Relaxed structures from a DFT study of the aqueous cleavage of the Si-F bond of Si(OSiH3)3-F (a cluster model of fluorinated SiO2) by HO2⁻ (keeping its O-O bond); 3 further explicit waters

They can include metastable forms and fragments. Learned potentials proposed many of the starting structures.

The reactants' complex (1 F, 16 H, 8 O and 4 Si atoms, charge -1, singlet), relaxed in B3LYP-D4 in a continuum of water:
29
pbc="F F F"
Si -0.703 2.755 -0.129
O 0.51 2.098 -1.045
Si 1.448 0.819 -1.312
O 0.644 -0.505 -1.746
Si -0.556 -1.238 -2.61
O 2.518 0.524 -0.149
Si 2.931 0.755 1.435
F 2.334 1.233 -2.597
O -0.372 0.175 0.966
O -0.483 0.386 2.41
O -2.039 -3.231 0.706
O -2.813 -0.559 0.511
O 0.568 -2.256 0.946
H -1.998 2.085 -0.35
H -0.349 2.86 1.304
H -0.821 4.146 -0.641
H -0.2 -1.215 -4.049
H -1.832 -0.516 -2.403
H -0.669 -2.633 -2.14
H 2.64 -0.463 2.218
H 2.206 1.92 1.988
H 4.389 1.021 1.465
H -0.287 1.335 2.499
H -1.079 -3.024 0.774
H -2.437 -2.337 0.6
H -3.056 -0.268 -0.379
H -1.854 -0.232 0.644
H 0.245 -1.291 0.931
H 1.116 -2.342 0.153

The products' complex (1 F, 16 H, 8 O and 4 Si atoms, charge -1, singlet), relaxed in B3LYP-D4 in a continuum of water:
29
pbc="F F F"
Si 1.027 -3.209 -0.621
O -0.272 -2.189 -0.714
Si -0.793 -0.667 -0.754
O -2.207 -0.575 -1.524
Si -3.669 0.189 -1.632
O 0.299 0.293 -1.453
Si 0.599 1.711 -2.249
F 0.795 2.241 1.275
O -0.984 -0.261 0.853
O -1.387 1.14 0.893
O 0.947 1.497 3.839
O 2.635 0.416 0.904
O 1.107 -1.157 2.621
H 0.891 -4.033 0.6
H 1.019 -4.076 -1.821
H 2.279 -2.419 -0.572
H -4.454 -0.509 -2.674
H -3.461 1.604 -2.016
H -4.372 0.115 -0.331
H 1.969 2.147 -1.906
H 0.501 1.465 -3.707
H -0.39 2.739 -1.852
H -0.483 1.614 1.054
H 0.892 1.866 2.924
H 1.009 0.537 3.671
H 2.529 0.056 0.011
H 1.951 1.138 0.975
H 0.262 -0.959 2.174
H 1.761 -0.713 2.031

An intermediate (1 F, 16 H, 8 O and 4 Si atoms, charge -1, singlet), relaxed in B3LYP-D4 in a continuum of water:
29
pbc="F F F"
Si 0.842 -3.131 2.162
O 0.025 -1.783 1.695
Si 0.059 -0.829 0.334
O -0.971 -1.074 -0.949
Si -0.897 -1.947 -2.34
O 1.212 0.389 0.268
Si 2.793 0.332 -0.227
F 1.221 -1.932 -0.405
O -1.209 0.252 0.957
O -0.908 0.869 2.228
O -1.443 3.907 -0.836
O -2.945 1.662 -0.521
O 0.374 2.954 1.023
H 0.552 -4.286 1.277
H 2.307 -2.901 2.203
H 0.377 -3.459 3.533
H -2.165 -1.696 -3.069
H -0.784 -3.401 -2.07
H 0.234 -1.515 -3.197
H 2.909 0.008 -1.668
H 3.327 1.699 -0.007
H 3.589 -0.624 0.576
H -0.518 1.736 1.94
H -1.063 3.924 -1.727
H -2.024 3.103 -0.818
H -3.101 1.145 -1.326
H -2.308 1.115 0.014
H 0.751 2.153 0.605
H -0.236 3.332 0.345

A reactant or product on its own (10 H, 5 O and 4 Si atoms, singlet), relaxed in B3LYP-D4 in a continuum of water:
19
pbc="F F F"
O 0.194 -2.132 1.481
O -0.333 -0.826 1.849
Si -0.367 0.101 0.452
O -0.919 1.52 0.955
Si -0.692 3.123 1.29
O 1.114 0.222 -0.171
Si 2.587 -0.452 -0.494
O -1.382 -0.56 -0.61
Si -1.63 -1.567 -1.896
H -0.597 -2.697 1.563
H 0.711 3.494 0.995
H -0.992 3.346 2.722
H -1.619 3.909 0.446
H 3.363 0.534 -1.28
H 3.283 -0.751 0.778
H 2.403 -1.696 -1.275
H -0.384 -1.669 -2.691
H -2.021 -2.904 -1.394
H -2.718 -0.994 -2.718
